Relaxed point defects in La3SbS6 (P63)

Each is one defect in a periodic cell, named by the atoms that it adds and removes. Nearby atoms may have rearranged, and its site needn't be the most stable one. Unless it was free, the lattice is the bulk crystal's, which may come from another functional.

One interstitial Sb atom (La18S36Sb7, charge +4, atomic moments summing to 0.7 μB), loosely relaxed in r2SCAN:
61
Lattice="10.6915 0 0 5.3458 9.2591 0 0 0 16.9006" pbc="T T T"
Sb 16.029 9.254 0.14
Sb 5.346 3.071 1.224
S 8.495 0.642 1.492
S 1.638 1.577 1.484
S 5.9 7.032 1.492
La 13.646 6.917 1.648
La 9.868 3.251 1.671
La 8.577 8.367 1.671
S 12.174 4.713 2.703
S 8.702 5.638 2.667
S 11.233 8.174 2.7
Sb 10.688 6.171 4.035
S 10.121 2.471 4.384
S 14.215 7.556 4.356
S 7.775 8.51 4.385
La 7.677 0.876 4.506
La 2.271 2.163 4.484
La 6.083 6.202 4.495
S 7.311 3.716 5.44
S 4.903 1.088 5.485
S 3.809 4.476 5.475
Sb 5.36 3.106 6.785
S 8.356 0.745 7.219
S 1.78 1.633 7.192
La 9.924 3.116 7.228
S 5.879 6.857 7.215
La 13.732 7.041 7.209
La 8.43 8.37 7.233
S 12.22 4.766 8.305
S 8.721 5.565 8.29
S 11.16 8.175 8.313
Sb 10.692 6.16 9.614
La 7.611 0.891 9.98
La 2.311 2.222 9.966
S 10.168 2.414 10.043
La 6.109 6.137 9.978
S 14.234 7.615 10.017
S 7.68 8.506 10.043
S 4.88 1.065 11.133
S 7.324 3.694 11.126
S 3.81 4.496 11.13
Sb 5.337 3.091 12.406
La 9.941 3.056 12.742
La 13.78 7.079 12.721
La 8.364 8.396 12.737
S 1.851 1.696 12.839
S 8.314 0.758 12.857
S 5.89 6.793 12.858
S 12.224 4.808 13.996
S 8.745 5.544 14.003
S 11.128 8.174 13.979
Sb 10.701 6.181 15.308
La 7.446 0.902 15.508
La 2.419 2.359 15.495
La 6.179 5.98 15.512
S 10.212 2.247 15.729
S 14.346 7.708 15.71
S 7.513 8.559 15.726
S 4.821 1.087 16.786
S 7.332 3.625 16.811
S 3.875 4.524 16.807

One interstitial Sb atom (La18S36Sb7, charge +2, atomic moments summing to 0.5 μB), relaxed in r2SCAN:
61
Lattice="10.6915 0 0 5.3458 9.2591 0 0 0 16.9006" pbc="T T T"
Sb 5.33 9.208 0.123
Sb 5.477 3.123 1.21
S 1.719 1.558 1.508
S 5.911 6.925 1.532
S 8.055 0.863 1.607
La 9.842 3.122 1.614
La 13.645 7.021 1.645
La 8.585 8.323 1.626
S 12.19 4.709 2.637
S 8.69 5.553 2.654
S 11.18 8.109 2.819
Sb 10.669 6.034 4.029
La 2.262 2.155 4.419
S 10.129 2.479 4.403
La 6.086 6.194 4.438
S 14.268 7.636 4.366
S 7.752 8.489 4.403
La 7.618 0.909 4.473
S 3.778 4.492 5.441
S 4.873 1.107 5.509
S 7.288 3.729 5.482
Sb 5.306 3.142 6.793
S 8.356 0.769 7.246
S 1.795 1.653 7.19
La 9.94 3.119 7.223
S 5.869 6.816 7.224
La 13.737 7.071 7.185
La 8.399 8.37 7.224
S 12.232 4.785 8.299
S 8.731 5.565 8.303
S 11.149 8.186 8.288
Sb 10.709 6.18 9.611
La 7.649 0.886 10.007
La 2.308 2.208 9.977
La 6.093 6.16 10.01
S 14.201 7.584 10.019
S 7.678 8.512 10.032
S 10.181 2.436 10.053
S 4.897 1.069 11.089
S 7.313 3.701 11.113
S 3.816 4.479 11.142
Sb 5.348 3.064 12.416
La 9.978 3.05 12.795
La 13.739 7.048 12.768
La 8.418 8.375 12.76
S 8.327 0.755 12.862
S 1.883 1.671 12.859
S 5.861 6.881 12.865
S 8.738 5.514 13.877
S 11.162 8.176 13.913
S 12.218 4.797 14.026
Sb 10.621 6.215 15.261
La 7.451 0.918 15.555
La 2.428 2.299 15.581
La 6.18 6.116 15.558
S 10.215 2.293 15.7
S 14.19 7.666 15.717
S 7.99 8.381 15.684
S 7.367 3.712 16.678
S 4.863 1.126 16.835
S 3.884 4.517 16.81

S in place of one La atom (La17S37Sb6, charge +1), loosely relaxed in r2SCAN:
60
Lattice="10.6915 0 0 5.3458 9.2591 0 0 0 16.9006" pbc="T T T"
S 4.764 1.102 0.093
S 10.119 2.07 0.954
Sb 5.567 3.237 1.099
S 8.553 0.797 1.545
S 1.328 1.446 1.516
S 5.96 6.66 1.574
La 13.821 6.891 1.589
La 8.485 8.163 1.643
S 12.348 4.719 2.625
S 11.336 8.231 2.55
S 8.838 5.59 2.736
Sb 10.879 6.161 3.913
La 2.22 2.281 4.44
La 6.162 6.21 4.433
S 14.303 7.698 4.38
S 7.688 8.624 4.382
La 7.781 1.043 4.48
S 10.189 2.568 4.532
S 4.934 1.147 5.442
S 3.833 4.537 5.502
S 7.326 3.78 5.571
Sb 5.326 3.119 6.823
S 5.867 6.914 7.244
La 13.731 7.109 7.159
La 8.393 8.449 7.207
S 8.341 0.807 7.277
S 1.894 1.756 7.254
La 9.942 3.173 7.251
S 8.719 5.639 8.342
S 11.131 8.257 8.309
S 12.213 4.845 8.356
Sb 10.694 6.262 9.642
La 7.603 0.901 10.031
La 2.272 2.245 10.033
La 6.042 6.225 10.01
S 10.139 2.472 10.117
S 14.143 7.612 10.056
S 7.642 8.561 10.054
S 7.258 3.734 11.132
S 4.845 1.105 11.151
S 3.769 4.507 11.177
Sb 5.307 3.108 12.466
La 9.846 3.132 12.802
La 13.661 6.99 12.829
La 8.308 8.398 12.807
S 8.31 0.778 12.936
S 1.748 1.697 12.937
S 5.792 6.904 12.855
S 11.065 8.167 13.845
S 8.663 5.578 13.894
S 12.057 4.73 14.108
Sb 10.544 6.262 15.299
La 7.344 0.713 15.58
La 6.075 6.195 15.591
La 2.39 2.167 15.651
S 14.08 7.526 15.67
S 7.818 8.457 15.714
S 10.2 1.693 15.814
S 7.275 3.606 16.329
S 3.848 4.451 16.756

S in place of one La atom (La17S37Sb6, charge +3), loosely relaxed in r2SCAN:
60
Lattice="10.6915 0 0 5.3458 9.2591 0 0 0 16.9006" pbc="T T T"
S 4.744 1.116 0.096
S 10.151 2.145 0.876
Sb 5.528 3.235 1.144
S 8.612 0.831 1.468
S 1.353 1.574 1.479
La 13.978 7.03 1.537
La 8.57 8.095 1.523
S 6.061 6.619 1.619
S 9.351 5.455 2.359
S 11.452 8.275 2.462
S 13.079 4.794 3.355
Sb 10.924 6.303 3.87
La 7.776 1.155 4.245
S 14.33 7.904 4.426
S 7.873 8.355 4.353
La 2.184 1.995 4.469
S 10.217 2.576 4.526
La 5.958 6.25 4.496
S 3.33 4.644 5.191
S 4.977 0.987 5.413
S 7.238 3.815 5.466
Sb 5.931 2.498 7.02
S 1.799 1.647 7.247
La 10 3.245 7.232
La 13.56 7.204 7.189
S 8.02 1.058 7.271
S 5.687 6.84 7.251
La 8.324 8.334 7.26
S 12.203 4.872 8.34
S 8.657 5.585 8.316
S 11.028 8.261 8.414
Sb 10.615 6.195 9.663
La 2.21 2.2 10.047
La 5.95 6.207 10.031
S 14.104 7.682 10.021
S 10.082 2.524 10.084
S 7.598 8.518 10.057
La 7.544 0.954 10.2
S 3.676 4.522 11.145
S 4.791 1.136 11.205
S 7.19 3.758 11.18
Sb 5.206 3.174 12.488
La 9.86 3.177 12.806
La 13.626 6.999 12.826
La 8.278 8.38 12.815
S 1.707 1.685 12.919
S 5.752 6.878 12.86
S 8.349 0.788 12.953
S 11.052 8.189 13.842
S 8.656 5.58 13.916
S 12.066 4.74 14.115
Sb 10.553 6.277 15.295
La 7.336 0.737 15.569
La 2.411 2.204 15.611
La 6.081 6.16 15.572
S 14.106 7.554 15.672
S 7.769 8.465 15.706
S 10.223 1.727 15.759
S 7.245 3.601 16.382
S 3.795 4.492 16.854

S in place of one La atom (La17S37Sb6, charge -1), relaxed in r2SCAN:
60
Lattice="10.6915 0 0 5.3458 9.2591 0 0 0 16.9006" pbc="T T T"
Sb 5.274 3.003 1.066
La 8.46 8.309 1.522
S 8.72 0.756 1.604
S 5.888 6.764 1.602
La 13.764 6.885 1.625
S 2.212 1.646 1.662
S 9.271 2.542 2.544
S 11.252 8.255 2.577
S 12.272 4.77 2.838
S 8.797 5.652 2.785
Sb 10.772 6.285 3.997
La 7.577 0.917 4.287
S 10.301 1.996 4.279
La 2.522 2.232 4.315
La 6.209 6.237 4.372
S 14.268 7.661 4.398
S 7.804 8.548 4.441
S 7.429 3.733 5.415
S 3.965 4.507 5.526
S 4.958 1.106 5.587
Sb 5.519 3.149 6.824
S 1.747 1.673 7.143
S 8.297 0.802 7.189
La 9.932 3.098 7.18
S 5.895 6.858 7.242
La 13.762 7.109 7.152
La 8.388 8.406 7.217
S 12.228 4.794 8.227
S 8.74 5.569 8.258
S 11.139 8.186 8.306
Sb 10.712 6.15 9.582
La 7.621 0.917 9.989
La 2.243 2.203 9.992
S 10.131 2.486 9.986
La 6.052 6.203 10.031
S 14.18 7.623 10.013
S 7.679 8.52 10.056
S 4.862 1.106 11.06
S 7.259 3.729 11.064
S 3.761 4.499 11.068
Sb 5.289 3.113 12.384
S 8.299 0.769 12.812
S 1.82 1.719 12.832
La 9.928 3.131 12.844
La 13.679 7.083 12.828
S 5.803 6.841 12.86
La 8.331 8.423 12.875
S 12.185 4.807 13.934
S 8.68 5.593 13.858
S 11.091 8.187 13.868
Sb 10.628 6.192 15.217
La 7.708 0.953 15.616
S 10.066 2.489 15.563
La 2.096 2.206 15.746
La 6.025 6.129 15.66
S 14.115 7.583 15.721
S 7.588 8.505 15.684
S 4.935 1.029 16.588
S 7.2 3.695 16.643
S 3.727 4.469 16.751

S in place of one La atom (La17S37Sb6, charge -3), loosely relaxed in r2SCAN:
60
Lattice="10.6915 0 0 5.3458 9.2591 0 0 0 16.9006" pbc="T T T"
Sb 5.249 3.131 0.827
S 7.169 0.618 1.568
S 9.235 0.732 1.622
S 2.623 1.487 1.635
La 13.535 7.108 1.626
S 5.709 6.681 1.678
La 8.292 7.984 1.694
S 12.301 4.639 2.713
S 8.466 5.198 2.769
S 10.885 7.743 2.854
Sb 10.509 5.624 4.018
La 8.011 1.158 4.329
La 2.452 2.203 4.289
La 6.061 6.102 4.432
S 14.162 7.696 4.446
S 7.562 8.483 4.485
S 10.411 2.5 4.631
S 5.081 1.054 5.359
S 3.875 4.453 5.611
S 7.378 3.781 5.687
Sb 5.386 2.955 6.843
La 13.756 7.196 7.181
La 8.407 8.407 7.184
S 8.415 0.868 7.255
S 2.105 1.757 7.309
La 10.11 3.19 7.274
S 5.871 6.91 7.3
S 8.806 5.634 8.343
S 11.164 8.312 8.297
S 12.297 4.92 8.391
Sb 10.742 6.328 9.654
La 7.677 0.982 10.01
S 10.27 2.397 10.043
S 14.213 7.701 10.039
La 2.407 2.214 10.093
La 6.106 6.289 10.062
S 7.826 8.527 10.104
S 7.358 3.805 10.975
S 3.876 4.539 11.11
S 4.97 1.157 11.196
Sb 5.469 3.213 12.431
S 8.285 0.883 12.85
La 9.991 3.166 12.812
La 13.706 7.205 12.841
S 1.849 1.696 12.891
S 5.838 6.92 12.869
La 8.392 8.444 12.951
S 8.724 5.611 13.747
S 12.261 4.866 13.768
S 11.109 8.182 13.86
Sb 10.676 6.132 15.127
S 10.157 2.737 15.553
La 7.893 1.117 15.742
La 5.922 6.218 15.667
S 14.122 7.681 15.656
La 2.148 2.195 15.785
S 7.643 8.459 15.787
S 4.986 1.474 15.938
S 7.248 3.926 16.521
S 3.583 4.614 16.675

S in place of one La atom (La17S37Sb6, charge -5), relaxed in r2SCAN:
60
Lattice="10.6915 0 0 5.3458 9.2591 0 0 0 16.9006" pbc="T T T"
S 3.905 4.405 0.009
S 11.293 4.816 0.43
Sb 5.473 2.791 1
S 8.014 0.465 1.416
La 13.421 6.823 1.568
S 5.714 6.854 1.623
La 8.335 8.282 1.572
S 2.259 1.653 1.819
S 8.518 5.493 2.683
S 11.002 8.067 2.855
S 12.33 4.901 3.531
La 7.761 0.96 4.155
Sb 10.327 6.099 4.16
La 6.092 6.176 4.349
S 14.298 7.719 4.412
La 2.307 2.195 4.48
S 7.677 8.471 4.523
S 10.229 2.28 4.562
S 5.005 1.069 5.534
S 7.392 3.727 5.463
S 3.937 4.424 5.64
Sb 5.531 3.044 6.87
La 13.764 7.108 7.129
S 8.274 0.786 7.243
La 9.942 3.047 7.178
La 8.407 8.34 7.246
S 1.849 1.592 7.349
S 5.889 6.829 7.273
S 12.232 4.791 8.231
S 8.718 5.532 8.322
S 11.14 8.142 8.35
Sb 10.712 6.095 9.62
La 7.685 0.9 10.048
S 14.255 7.611 9.953
La 2.226 2.184 10.111
S 10.135 2.541 10.061
La 6.101 6.187 10.067
S 7.722 8.473 10.158
S 4.907 1.256 10.818
S 3.758 4.537 11.039
S 7.3 3.748 11.145
Sb 5.252 3.104 12.347
S 8.52 0.678 12.717
La 13.646 7.032 12.766
S 1.945 1.767 12.938
S 5.841 6.737 12.885
La 9.912 3.127 12.963
La 8.335 8.379 13.052
S 11.132 8.284 13.344
S 12.143 4.82 13.918
S 8.739 5.578 14.154
S 10.006 2.034 15.444
La 7.537 0.693 15.509
Sb 10.818 6.264 15.45
S 14.08 7.391 15.582
La 6.007 6.064 15.714
S 7.419 8.531 15.769
La 1.949 2.444 15.987
S 7.195 3.523 16.37
S 4.747 0.936 16.504

S in place of one La atom (La17S37Sb6, charge +2, atomic moments summing to 0.6 μB), loosely relaxed in r2SCAN:
60
Lattice="10.6915 0 0 5.3458 9.2591 0 0 0 16.9006" pbc="T T T"
S 10.195 1.87 1.046
Sb 5.595 3.164 1.078
S 8.234 0.816 1.41
La 8.501 8.228 1.544
S 1.808 1.625 1.55
S 5.966 6.771 1.572
La 13.862 7.086 1.585
S 8.912 5.482 2.645
S 11.263 8.144 2.621
S 12.797 4.88 3.381
Sb 10.635 6.262 4.057
La 7.756 1.13 4.21
La 2.224 2.043 4.431
La 6.093 6.227 4.379
S 14.41 7.946 4.386
S 7.837 8.422 4.426
S 10.218 2.517 4.505
S 3.32 4.716 5.056
S 4.987 1.012 5.443
S 7.26 3.79 5.49
Sb 5.97 2.489 7.057
La 13.625 7.197 7.117
La 10.026 3.235 7.195
S 5.724 6.765 7.205
S 8.062 1.039 7.265
S 1.825 1.664 7.259
La 8.33 8.353 7.263
S 12.238 4.873 8.29
S 8.697 5.59 8.321
S 11.063 8.26 8.374
Sb 10.678 6.201 9.635
La 2.227 2.207 10.038
La 5.976 6.199 10.015
S 14.128 7.662 9.981
S 10.103 2.558 10.075
S 7.589 8.527 10.057
La 7.582 0.943 10.179
S 3.698 4.521 11.121
S 4.815 1.129 11.169
S 7.206 3.747 11.177
Sb 5.213 3.159 12.472
La 9.892 3.169 12.814
La 13.639 6.985 12.813
La 8.278 8.405 12.825
S 8.434 0.753 12.892
S 1.737 1.714 12.917
S 5.76 6.874 12.851
S 11.068 8.194 13.801
S 8.675 5.594 13.88
S 12.074 4.734 14.122
Sb 10.557 6.298 15.271
La 7.404 0.769 15.511
La 6.041 6.197 15.594
La 2.441 2.213 15.68
S 14.069 7.523 15.665
S 7.785 8.464 15.69
S 10.29 1.653 15.921
S 7.257 3.656 16.294
S 4.854 1.065 16.891
S 3.828 4.49 16.898

S in place of one La atom (La17S37Sb6, charge +4, atomic moments summing to 0.6 μB), relaxed in r2SCAN:
60
Lattice="10.6915 0 0 5.3458 9.2591 0 0 0 16.9006" pbc="T T T"
S 4.744 1.118 0.103
S 10.15 2.115 0.872
Sb 5.549 3.237 1.146
S 8.601 0.817 1.477
S 1.355 1.558 1.49
La 14.003 7.03 1.533
La 8.548 8.113 1.502
S 6.093 6.576 1.636
S 9.563 5.429 2.196
S 11.458 8.288 2.435
S 13.065 4.789 3.375
Sb 10.982 6.337 3.857
La 7.743 1.163 4.241
S 7.919 8.312 4.341
S 14.292 7.902 4.436
La 2.177 1.971 4.474
S 10.192 2.619 4.482
La 5.935 6.271 4.523
S 3.351 4.62 5.181
S 4.963 0.988 5.425
S 7.228 3.821 5.475
Sb 5.919 2.501 7.033
S 1.748 1.628 7.226
La 9.976 3.267 7.232
La 13.571 7.23 7.219
S 8.013 1.066 7.268
S 5.693 6.856 7.26
La 8.333 8.335 7.276
S 12.209 4.873 8.304
S 8.661 5.6 8.346
S 11.032 8.272 8.436
Sb 10.647 6.187 9.663
La 2.207 2.213 10.032
La 5.953 6.208 10.044
S 14.109 7.689 10.03
S 10.078 2.538 10.078
S 7.579 8.543 10.056
La 7.534 0.957 10.21
S 3.668 4.527 11.148
S 4.78 1.134 11.215
S 7.185 3.754 11.195
Sb 5.191 3.175 12.495
La 9.838 3.153 12.804
La 13.632 6.998 12.827
La 8.268 8.414 12.807
S 1.704 1.724 12.925
S 5.753 6.893 12.863
S 8.336 0.771 12.957
S 8.624 5.579 13.873
S 11.039 8.175 13.872
S 12.057 4.733 14.17
Sb 10.484 6.257 15.28
La 7.332 0.733 15.579
La 2.414 2.206 15.63
La 6.076 6.152 15.564
S 14.123 7.552 15.674
S 7.768 8.457 15.702
S 10.229 1.683 15.766
S 7.257 3.6 16.374
S 3.801 4.492 16.876

S in place of one La atom (La17S37Sb6, charge -2, atomic moments summing to 0.7 μB), loosely relaxed in r2SCAN:
60
Lattice="10.6915 0 0 5.3458 9.2591 0 0 0 16.9006" pbc="T T T"
Sb 5.256 3.092 0.763
S 7.026 0.687 1.602
S 9.06 0.748 1.635
La 13.585 6.969 1.599
S 2.766 1.524 1.655
S 5.74 6.748 1.664
La 8.352 8.024 1.685
S 12.289 4.587 2.622
S 8.54 5.274 2.729
S 10.998 7.809 2.889
Sb 10.57 5.592 3.998
La 2.413 2.207 4.317
La 7.946 1.107 4.41
La 6.092 6.137 4.438
S 14.223 7.677 4.415
S 7.591 8.512 4.474
S 10.348 2.578 4.594
S 5.048 1.093 5.401
S 3.864 4.48 5.572
S 7.365 3.781 5.654
Sb 5.367 3.021 6.85
La 13.77 7.162 7.178
La 8.412 8.426 7.202
S 8.438 0.844 7.257
S 2.06 1.763 7.304
La 10.098 3.19 7.286
S 5.888 6.896 7.296
S 8.809 5.64 8.336
S 11.176 8.302 8.292
S 12.296 4.904 8.392
Sb 10.749 6.322 9.652
La 7.679 0.973 10.02
S 14.22 7.685 10.028
La 2.387 2.226 10.1
S 10.253 2.422 10.06
La 6.121 6.284 10.069
S 7.826 8.536 10.11
S 7.362 3.8 11.013
S 3.863 4.553 11.122
S 4.959 1.165 11.208
Sb 5.45 3.224 12.442
S 8.313 0.828 12.825
La 9.967 3.152 12.843
La 13.722 7.143 12.824
S 1.841 1.71 12.906
S 5.855 6.937 12.875
La 8.415 8.472 12.951
S 12.236 4.833 13.845
S 8.736 5.639 13.794
S 11.152 8.185 13.886
Sb 10.681 6.162 15.18
La 7.786 1.016 15.634
S 10.092 2.618 15.587
La 5.985 6.217 15.652
S 14.134 7.643 15.674
La 2.104 2.213 15.788
S 7.648 8.486 15.804
S 4.937 1.479 15.855
S 7.263 3.877 16.482
S 3.612 4.623 16.671

S in place of one La atom (La17S37Sb6, charge -4, atomic moments summing to 0.7 μB), loosely relaxed in r2SCAN:
60
Lattice="10.6915 0 0 5.3458 9.2591 0 0 0 16.9006" pbc="T T T"
S 11.221 5.215 0.439
Sb 5.449 2.873 1.021
S 8.064 0.549 1.484
S 5.759 6.831 1.62
La 13.473 6.924 1.564
La 8.412 8.209 1.592
S 2.205 1.567 1.762
S 8.553 5.475 2.782
S 11.038 8.08 2.93
S 12.306 4.787 3.188
La 7.749 0.968 4.228
Sb 10.456 6.021 4.157
La 2.278 2.174 4.428
La 6.082 6.161 4.364
S 14.253 7.672 4.417
S 7.664 8.464 4.511
S 10.211 2.355 4.585
S 4.967 1.069 5.522
S 7.33 3.723 5.539
S 3.858 4.441 5.601
Sb 5.407 3.048 6.869
La 13.753 7.097 7.139
S 8.276 0.774 7.25
La 9.949 3.047 7.211
La 8.394 8.347 7.219
S 1.885 1.624 7.337
S 5.873 6.822 7.279
S 12.228 4.79 8.299
S 8.727 5.532 8.334
S 11.132 8.155 8.342
Sb 10.7 6.131 9.642
La 7.648 0.882 10.018
La 6.097 6.171 10.045
S 14.228 7.593 9.986
La 2.268 2.165 10.092
S 10.162 2.432 10.061
S 7.725 8.463 10.125
S 4.891 1.115 11.049
S 7.29 3.702 11.08
S 3.803 4.482 11.065
Sb 5.316 3.096 12.401
S 8.351 0.692 12.754
La 13.706 7.039 12.792
S 1.903 1.722 12.928
La 9.928 3.048 12.905
S 5.843 6.763 12.87
La 8.319 8.395 12.971
S 11.128 8.253 13.629
S 12.173 4.778 13.844
S 8.689 5.526 13.941
Sb 10.717 6.223 15.185
S 10.044 2.169 15.476
La 7.613 0.783 15.621
S 14.12 7.456 15.588
La 5.996 6.103 15.724
S 7.555 8.48 15.734
La 2.02 2.34 15.945
S 7.209 3.612 16.43
S 4.813 0.979 16.529
S 3.846 4.411 16.864

S in place of one Sb atom (La18S37Sb5, charge +1), relaxed in r2SCAN:
60
Lattice="10.6915 0 0 5.3458 9.2591 0 0 0 16.9006" pbc="T T T"
Sb 5.345 3.092 1.21
La 13.887 7.079 1.547
S 8.169 0.705 1.637
S 1.848 1.816 1.614
La 9.885 2.964 1.558
S 6.006 6.705 1.632
La 8.31 8.483 1.557
S 12.061 4.865 2.549
S 8.884 5.648 2.529
S 11.142 7.971 2.529
S 10.689 6.162 3.419
La 2.271 2.146 4.449
S 10.149 2.456 4.42
S 14.213 7.586 4.392
S 7.728 8.498 4.422
La 7.695 0.892 4.476
La 6.068 6.203 4.473
S 7.314 3.722 5.443
S 4.908 1.065 5.466
S 3.792 4.474 5.467
Sb 5.346 3.092 6.762
S 1.816 1.644 7.234
La 9.95 3.097 7.245
La 13.737 7.066 7.231
La 8.397 8.366 7.247
S 8.341 0.765 7.262
S 5.865 6.827 7.26
S 12.229 4.779 8.311
S 8.729 5.552 8.282
S 11.143 8.179 8.309
Sb 10.689 6.163 9.615
La 2.295 2.187 10.031
La 6.089 6.164 10.049
La 7.647 0.887 10.052
S 10.165 2.451 10.073
S 14.205 7.593 10.052
S 7.719 8.486 10.075
S 4.896 1.077 11.144
S 7.309 3.704 11.122
S 3.808 4.476 11.145
Sb 5.346 3.092 12.447
La 13.755 7.064 12.848
S 8.318 0.757 12.879
S 1.824 1.669 12.854
La 9.937 3.081 12.859
S 5.883 6.813 12.875
La 8.389 8.382 12.86
S 8.73 5.556 13.95
S 12.222 4.78 13.969
S 11.144 8.174 13.967
Sb 10.691 6.164 15.282
La 7.599 0.851 15.64
La 2.293 2.241 15.619
La 6.138 6.14 15.633
S 10.158 2.371 15.705
S 14.272 7.623 15.684
S 7.658 8.53 15.704
S 4.858 1.083 16.802
S 7.318 3.664 16.776
S 3.835 4.501 16.797

La in place of one S atom (La19S35Sb6, charge +1), loosely relaxed in r2SCAN:
60
Lattice="10.6915 0 0 5.3458 9.2591 0 0 0 16.9006" pbc="T T T"
S 7.353 3.728 0.026
Sb 5.262 3.083 1.154
La 10.036 2.614 1.39
La 8.178 8.583 1.367
S 8.118 0.603 1.534
La 13.517 6.949 1.506
S 2.007 1.932 1.597
S 10.557 7.207 1.581
S 5.911 6.757 1.654
S 12.219 4.84 3.116
La 9.512 5.624 3.613
S 10.111 2.368 4.21
La 7.654 1.001 4.33
S 13.991 7.707 4.321
S 8.11 8.045 4.314
La 2.348 2.483 4.517
La 5.73 6.412 4.484
S 7.381 3.984 4.946
S 4.965 1.248 5.424
Sb 11.723 5.366 5.645
S 3.92 4.557 5.857
Sb 5.752 3.212 6.684
S 8.193 0.934 7.157
S 1.815 1.587 7.191
La 10.047 3.07 7.188
S 5.859 7.065 7.232
La 8.461 8.339 7.196
La 13.686 7.26 7.251
S 8.677 5.54 8.244
S 11.092 8.247 8.44
S 12.176 4.882 8.474
Sb 10.527 6.215 9.696
La 7.587 0.975 10.032
La 2.286 2.173 10.013
S 10.148 2.438 10.001
La 6.066 6.226 9.986
S 14.258 7.741 10.033
S 7.773 8.469 10.039
S 3.799 4.503 11.014
S 7.298 3.77 11.064
S 4.882 1.136 11.159
Sb 5.329 3.196 12.392
S 8.266 0.798 12.837
S 1.761 1.611 12.764
La 9.901 3.101 12.756
S 5.848 6.749 12.85
La 13.736 7.097 12.771
La 8.349 8.324 12.834
S 12.226 4.746 13.725
S 11.097 8.139 13.927
S 8.698 5.523 13.958
Sb 10.758 6.063 15.194
La 2.322 2.297 15.451
La 7.551 0.838 15.572
S 10.174 2.329 15.57
La 6.065 6.143 15.646
S 14.161 7.576 15.631
S 7.463 8.611 15.578
S 4.829 1.164 16.612
S 3.787 4.532 16.734

La in place of one S atom (La19S35Sb6, charge +3), loosely relaxed in r2SCAN:
60
Lattice="10.6915 0 0 5.3458 9.2591 0 0 0 16.9006" pbc="T T T"
Sb 5.469 3.294 1.066
La 16.007 9.215 1.215
S 1.899 3.008 1.626
S 5.753 6.4 1.638
S 8.244 1.273 1.707
La 9.778 3.634 1.663
La 13.599 6.034 1.71
La 9.011 8.385 1.663
S 11.644 8.073 2.449
S 8.833 5.895 3.001
S 7.133 8.936 3.618
Sb 11.104 6.234 4.054
S 14.293 7.587 4.251
La 7.662 0.893 4.425
La 2.22 2.326 4.441
S 10.138 2.639 4.387
La 6.144 6.23 4.466
S 4.787 0.978 5.292
S 3.807 4.587 5.341
S 7.225 3.667 5.444
Sb 5.207 3.009 6.64
S 8.349 0.789 7.245
S 1.829 1.658 7.21
La 9.939 3.138 7.245
S 5.92 6.971 7.229
La 13.751 7.134 7.188
La 8.48 8.406 7.321
S 12.261 4.81 8.286
S 8.746 5.607 8.309
S 11.183 8.238 8.378
Sb 10.74 6.178 9.63
La 2.32 2.286 10.02
La 7.676 0.94 10.059
S 10.193 2.517 10.125
La 6.096 6.231 10.054
S 14.195 7.617 10.081
S 7.767 8.554 10.075
S 4.919 1.137 11.165
S 7.332 3.769 11.18
S 3.841 4.551 11.218
Sb 5.374 3.132 12.498
La 8.441 8.5 12.81
S 8.349 0.78 12.945
S 1.839 1.73 12.89
La 9.935 3.098 12.901
S 5.895 7.03 12.901
La 13.778 7.127 12.853
S 12.202 4.849 14.024
S 8.752 5.688 13.971
S 11.178 8.247 14.08
Sb 10.693 6.226 15.329
La 2.335 2.358 15.631
La 6.204 6.214 15.592
La 7.575 0.936 15.701
S 10.239 2.224 15.928
S 7.508 8.687 16.129
S 14.287 7.771 16.184
S 4.031 4.503 16.359
S 7.422 3.821 16.598
S 4.889 1.197 16.806

La in place of one S atom (La19S35Sb6, charge +5), loosely relaxed in r2SCAN:
60
Lattice="10.6915 0 0 5.3458 9.2591 0 0 0 16.9006" pbc="T T T"
La 0.1 0.103 0.471
Sb 5.372 3.053 1.263
La 8.834 8.232 1.397
S 8.348 0.831 1.626
La 13.723 6.856 1.632
S 6.009 6.882 1.748
S 2.179 1.454 1.778
La 9.652 3.472 1.819
S 12.181 4.678 2.687
S 11.345 8.15 2.709
S 8.756 5.894 3.205
Sb 11.023 6.228 4.202
S 10.116 2.43 4.417
S 14.157 7.396 4.433
La 7.662 0.772 4.484
La 2.254 2.334 4.487
La 5.954 5.918 4.591
S 4.704 0.787 5.286
S 7.139 3.472 5.517
S 3.781 4.392 5.658
Sb 5.185 2.697 6.793
S 1.803 1.542 7.176
S 5.956 6.934 7.162
S 8.263 0.702 7.272
La 9.925 3.022 7.292
La 13.746 7.054 7.355
La 8.492 8.317 7.457
S 12.23 4.712 8.318
S 8.729 5.504 8.3
S 11.184 8.107 8.483
Sb 10.69 6.02 9.686
La 2.335 2.223 10.019
La 6.137 6.122 10.041
La 7.659 0.888 10.104
S 10.199 2.428 10.1
S 14.328 7.633 10.086
S 7.707 8.506 10.102
S 4.916 1.085 11.188
S 7.349 3.697 11.18
S 3.839 4.505 11.158
Sb 5.356 3.113 12.469
La 10.012 3.124 12.835
La 13.84 7.096 12.822
La 8.456 8.398 12.821
S 8.441 0.783 12.936
S 1.889 1.707 12.894
S 5.953 6.801 12.89
S 12.297 4.847 14.033
S 8.798 5.572 14.018
S 11.204 8.211 14.014
Sb 10.748 6.21 15.321
La 2.488 2.409 15.528
La 7.546 0.968 15.558
La 6.198 6.029 15.558
S 7.659 8.537 15.717
S 14.369 7.724 15.791
S 10.313 2.49 15.921
S 4.935 1.121 16.724
S 7.351 3.717 16.862
S 3.92 4.534 16.855
